Relaxed structures: I4/mmm PbF4(001) on C2/m Ga2O3(100)

2 cells of PbF4(001) on 2 of Ga2O3(100), with [1-10] along [001]; the film is strained by +0.4% and −4.1% in the plane and +0.2% along its normal. The learned potential PET-MAD placed the film on the substrate, for up to three pairs of terminations. DFT then relaxed up to 6 Å on each side of the interface, with the rest of the substrate held and the rest of the film rigid, and the same atoms of each slab alone.

The interface (40 F, 32 Ga, 48 O and 10 Pb atoms), relaxed in r2SCAN+rVV10:
130
Lattice="0 5.807 0 -6.0793 0 0 0 0 57.6" pbc="T T F"
O -4.562 1.219 7.111
O -1.522 1.219 7.111
O -4.56 4.522 7.129
O -1.52 4.522 7.129
Ga -3.042 5.777 7.388
Ga -0.002 5.777 7.388
Ga -4.56 2.866 7.989
Ga -1.52 2.866 7.989
O -3.04 2.854 9.051
O 0 2.854 9.051
O -3.04 5.8 9.279
O 0 5.8 9.279
Ga -4.559 5.769 10.293
Ga -1.52 5.769 10.293
Ga -3.042 2.958 10.999
Ga -0.002 2.958 10.999
O -4.561 4.153 11.134
O -1.522 4.153 11.134
O -4.561 1.573 11.204
O -1.521 1.573 11.204
O -3.04 2.749 13.023
O 0 2.749 13.023
O -3.04 0.141 13.111
O 0 0.141 13.111
Ga -4.559 1.353 13.191
Ga -1.52 1.353 13.191
Ga -3.04 4.341 13.998
Ga 0 4.341 13.998
O -4.559 4.299 15.037
O -1.52 4.299 15.037
O -4.559 1.485 15.121
O -1.52 1.485 15.121
Ga -3.04 1.442 16.16
Ga 0 1.442 16.16
Ga -4.559 4.431 16.968
Ga -1.52 4.431 16.968
O -3.04 5.643 17.047
O 0 5.643 17.047
O -3.04 3.035 17.136
O 0 3.035 17.136
O -4.559 4.206 18.964
O -1.52 4.206 18.964
O -4.559 1.599 19.052
O -1.52 1.599 19.052
Ga -3.04 2.811 19.132
Ga 0 2.811 19.132
Ga -4.559 5.799 19.94
Ga -1.52 5.799 19.94
O -3.04 5.756 20.979
O 0 5.756 20.979
O -3.04 2.943 21.062
O 0 2.943 21.062
Ga -4.559 2.9 22.101
Ga -1.52 2.9 22.101
Ga -3.04 0.081 22.909
Ga 0 0.081 22.909
O -4.559 1.293 22.989
O -1.52 1.293 22.989
O -4.559 4.492 23.077
O -1.52 4.492 23.077
O -6.076 5.667 24.895
O -3.045 5.667 24.895
O -6.077 3.08 24.966
O -3.045 3.08 24.967
Ga -4.561 4.283 25.09
Ga -1.521 4.277 25.087
Ga -6.069 1.468 25.823
Ga -3.054 1.468 25.824
O -1.522 1.434 26.81
O -4.561 1.435 26.858
O -4.561 4.389 27.033
O -1.522 4.388 27.019
Ga -3.034 4.376 28.094
Ga -0.009 4.376 28.094
Ga -1.522 1.462 28.7
Ga -4.562 1.463 28.802
O -3.028 2.719 28.918
O -0.017 2.719 28.917
O -3.029 0.211 28.951
O -0.016 0.211 28.951
F -4.566 1.523 30.918
F -1.535 4.307 30.869
F -2.815 0.274 32.697
F -5.835 5.572 32.697
F -0.255 2.634 32.766
F -3.313 3.165 32.78
Pb -1.527 4.361 32.839
Pb -4.566 1.458 32.935
F -1.604 1.484 34.793
F -4.631 4.362 34.793
F -1.552 4.402 34.818
F -4.613 1.44 34.92
F -3.111 0.017 36.783
F -0.072 0.019 36.778
Pb -1.592 1.471 36.781
F -3.112 2.922 36.778
F -0.071 2.92 36.783
Pb -4.631 4.374 36.781
F -4.632 1.471 38.649
F -1.593 4.375 38.649
F -1.592 1.47 38.768
F -4.632 4.373 38.768
F -3.112 0.019 40.633
F -0.071 0.017 40.638
Pb -4.631 1.471 40.636
F -3.111 2.92 40.638
F -0.072 2.922 40.633
Pb -1.592 4.374 40.636
F -1.593 1.471 42.504
F -4.632 4.375 42.504
F -4.632 1.47 42.623
F -1.592 4.373 42.623
F -3.111 0.017 44.493
F -0.072 0.019 44.488
Pb -1.592 1.471 44.491
F -3.112 2.922 44.488
F -0.071 2.92 44.493
Pb -4.631 4.374 44.491
F -4.626 1.489 46.501
F -1.593 1.471 46.47
F -4.633 4.375 46.47
F -1.587 4.393 46.501
F -3.144 0.002 48.527
F -0.027 0.002 48.528
Pb -4.624 1.497 48.475
F -3.067 2.905 48.528
F -0.105 2.905 48.527
Pb -1.585 4.401 48.475
F -4.625 1.523 50.435
F -1.585 4.426 50.435

The strained slab of I4/mmm PbF4(001) alone (40 F and 10 Pb atoms), relaxed in r2SCAN+rVV10:
50
Lattice="0 5.807 0 -6.0793 0 0 0 0 33.6" pbc="T T F"
F -4.653 1.439 6.991
F -1.591 4.359 6.991
F -0.375 0.303 8.91
Pb -4.639 1.447 8.947
F -2.822 2.588 8.879
F -5.864 3.207 8.895
Pb -1.6 4.35 8.947
F -3.417 5.493 8.89
F -4.631 1.464 10.918
F -1.613 4.354 10.919
F -1.606 1.463 11.04
F -4.653 4.372 11.04
F -3.13 0.015 13.015
F -0.091 0.018 13.011
Pb -1.611 1.469 13.014
F -3.131 2.921 13.011
F -0.09 2.919 13.015
Pb -4.651 4.373 13.014
F -4.651 1.47 14.881
F -1.612 4.373 14.881
F -1.611 1.468 15.001
F -4.651 4.372 15.001
F -3.131 0.018 16.865
F -0.09 0.015 16.87
Pb -4.651 1.469 16.869
F -3.13 2.919 16.87
F -0.091 2.921 16.865
Pb -1.611 4.373 16.869
F -1.612 1.47 18.736
F -4.651 4.373 18.736
F -4.651 1.468 18.856
F -1.611 4.372 18.856
F -3.13 0.015 20.725
F -0.091 0.018 20.72
Pb -1.611 1.469 20.723
F -3.131 2.921 20.72
F -0.09 2.919 20.725
Pb -4.651 4.373 20.723
F -4.645 1.488 22.733
F -1.612 1.47 22.703
F -4.652 4.373 22.703
F -1.606 4.391 22.733
Pb -4.643 1.496 24.708
Pb -1.604 4.399 24.708
F -3.163 0 24.759
F -0.046 0.001 24.76
F -3.086 2.904 24.76
F -0.124 2.904 24.759
F -4.644 1.521 26.667
F -1.604 4.425 26.667
